Relaxed point defects in Cd2OTe (I-42d)

Each is one defect in a periodic cell, named by the atoms that it adds and removes. Nearby atoms may have rearranged, and its site needn't be the most stable one. Unless it was free, the lattice is the bulk crystal's, which may come from another functional.

One interstitial H atom (Cd24HO12Te12, charge +1), relaxed in HSE06:
49
Lattice="2.8981 -8.6944 -5.6637 2.8981 8.6944 -5.6637 8.6944 -2.8981 5.6637" pbc="T T T"
Te 8.763 -0.052 -8.47
O 5.744 -2.932 -8.418
Cd 4.315 -3.959 -7.051
Cd 7.256 -2.022 -7.086
Cd 4.314 2.109 -7.085
Te 5.907 0.13 -5.837
Te 5.801 -5.873 -5.651
O 8.672 -2.902 -5.633
Te 11.584 -0.009 -5.641
Te 5.762 5.829 -5.551
O 14.298 -2.848 -5.37
Cd 4.064 -1.43 -4.541
Cd 7.76 -4.375 -4.242
Cd 9.575 -1.432 -4.243
Cd 7.781 1.485 -4.243
Cd 3.723 4.343 -4.198
Cd 3.909 -7.18 -4.036
Cd 13.31 -4.395 -3.969
O 3.121 0.016 -3.067
Te 5.784 -2.893 -2.867
Te 11.501 2.855 -2.879
Te 5.807 2.965 -2.874
O 8.678 -5.817 -2.825
O 2.891 -5.691 -2.792
O 8.677 0.041 -2.83
O 8.672 5.823 -2.821
Te 11.477 -2.803 -2.677
Cd 1.989 -1.424 -2.023
Cd 7.235 -0.925 -1.457
Cd 4.397 0.959 -1.482
Cd 7.235 -6.72 -1.396
Cd 10.084 -4.903 -1.384
Cd 4.336 -4.795 -1.351
Cd 10.065 0.932 -1.357
Cd 7.219 4.922 -1.409
H 0.526 -0.473 -0.088
O 5.796 -5.766 -0.005
O 11.595 -5.809 -0.038
Te 8.622 -2.907 -0.004
O 5.816 0.024 -0.048
O 11.553 0.045 0.007
Te 8.642 2.938 0.02
Cd 10.659 -1.495 1.326
Cd 10.666 -7.234 1.378
Cd 6.659 -4.302 1.415
Cd 4.95 -1.4 1.387
Cd 6.712 1.443 1.425
Te 8.7 -0.074 2.787
Cd 7.217 -1.945 4.24

One interstitial H atom (Cd24HO12Te12, atomic moments summing to 0.5 μB), loosely relaxed in HSE06:
49
Lattice="2.8981 -8.6944 -5.6637 2.8981 8.6944 -5.6637 8.6944 -2.8981 5.6637" pbc="T T T"
Te 8.767 -0.058 -8.478
O 5.742 -2.931 -8.423
Cd 7.253 -2.026 -7.092
Cd 4.321 2.106 -7.078
Cd 4.325 -3.952 -7.045
Te 5.907 0.122 -5.831
Te 5.795 -5.882 -5.654
O 8.668 -2.903 -5.637
Te 11.586 -0.01 -5.632
Te 5.757 5.822 -5.546
O 14.3 -2.855 -5.374
Cd 4.057 -1.429 -4.542
Cd 9.567 -1.433 -4.25
Cd 7.761 -4.37 -4.24
Cd 7.784 1.492 -4.243
Cd 3.714 4.338 -4.199
Cd 3.9 -7.184 -4.038
Cd 13.312 -4.391 -3.969
O 3.124 0.022 -3.075
Te 5.781 -2.891 -2.867
Te 11.509 2.879 -2.854
Te 5.809 2.965 -2.868
O 8.678 -5.816 -2.829
O 2.884 -5.691 -2.798
O 8.676 0.04 -2.839
O 8.669 5.825 -2.822
Te 11.478 -2.804 -2.677
Cd 1.992 -1.403 -2.003
Cd 7.246 -0.92 -1.451
Cd 4.399 0.951 -1.489
Cd 7.241 -6.719 -1.397
Cd 10.081 -4.908 -1.385
Cd 4.332 -4.807 -1.358
Cd 10.066 0.925 -1.368
Cd 7.225 4.925 -1.405
H 0.523 -0.477 -0.101
O 5.816 0.023 -0.051
O 5.797 -5.769 -0.013
O 11.596 -5.808 -0.042
Te 8.625 -2.91 0.004
O 11.552 0.045 0.002
Te 8.65 2.931 0.022
Cd 10.662 -1.486 1.331
Cd 10.666 -7.217 1.386
Cd 6.646 -4.306 1.413
Cd 4.952 -1.394 1.39
Cd 6.706 1.44 1.423
Te 8.71 -0.075 2.796
Cd 7.214 -1.953 4.24

One interstitial H atom (Cd24HO12Te12, charge -1), relaxed in HSE06:
49
Lattice="2.8981 -8.6944 -5.6637 2.8981 8.6944 -5.6637 8.6944 -2.8981 5.6637" pbc="T T T"
O 5.774 -2.871 -8.474
Te 8.703 -0.002 -8.47
Cd 4.366 -3.868 -7.067
Cd 4.315 2.094 -7.074
Cd 7.186 -1.925 -7.045
O 8.647 -2.867 -5.683
Te 5.694 0.032 -5.694
O 2.918 -8.667 -5.64
Te 5.828 -5.794 -5.64
O 2.944 -2.939 -5.635
O 2.935 2.898 -5.575
Te 5.786 5.807 -5.622
Cd 9.636 -1.442 -4.298
Cd 7.736 1.414 -4.335
Cd 3.84 -7.219 -4.225
Cd 7.809 -4.329 -4.233
Cd 13.544 -4.26 -4.17
Cd 3.828 -1.468 -4.211
Cd 3.814 4.346 -4.187
O 8.682 0.004 -3.014
O 8.727 -5.818 -2.87
O 2.92 -5.757 -2.818
Te 5.873 -2.836 -2.78
Te 11.551 -2.83 -2.757
O 2.875 -0.016 -2.815
Te 5.831 2.892 -2.827
Te 11.559 2.773 -2.683
Cd 7.193 4.964 -1.457
Cd 7.276 -6.683 -1.43
Cd 10.195 -4.962 -1.433
Cd 4.369 -4.814 -1.411
Cd 1.431 -0.94 -1.405
Cd 4.352 0.904 -1.431
Cd 7.407 -0.915 -1.327
Cd 9.977 0.873 -1.294
H 8.717 -0.059 -0.269
Te 8.719 -8.675 -0.021
O 5.794 -5.802 -0.026
O 5.767 0.012 0.007
Te 8.666 3.136 0.026
Te 8.696 -3.155 0.067
Cd 6.793 1.466 1.326
Cd 10.64 -7.224 1.441
Cd 10.623 -1.503 1.352
Cd 4.894 -1.432 1.405
Cd 6.703 -4.459 1.518
O 5.807 -2.881 2.817
Te 8.705 -0.019 2.83
Cd 7.253 -1.984 4.258
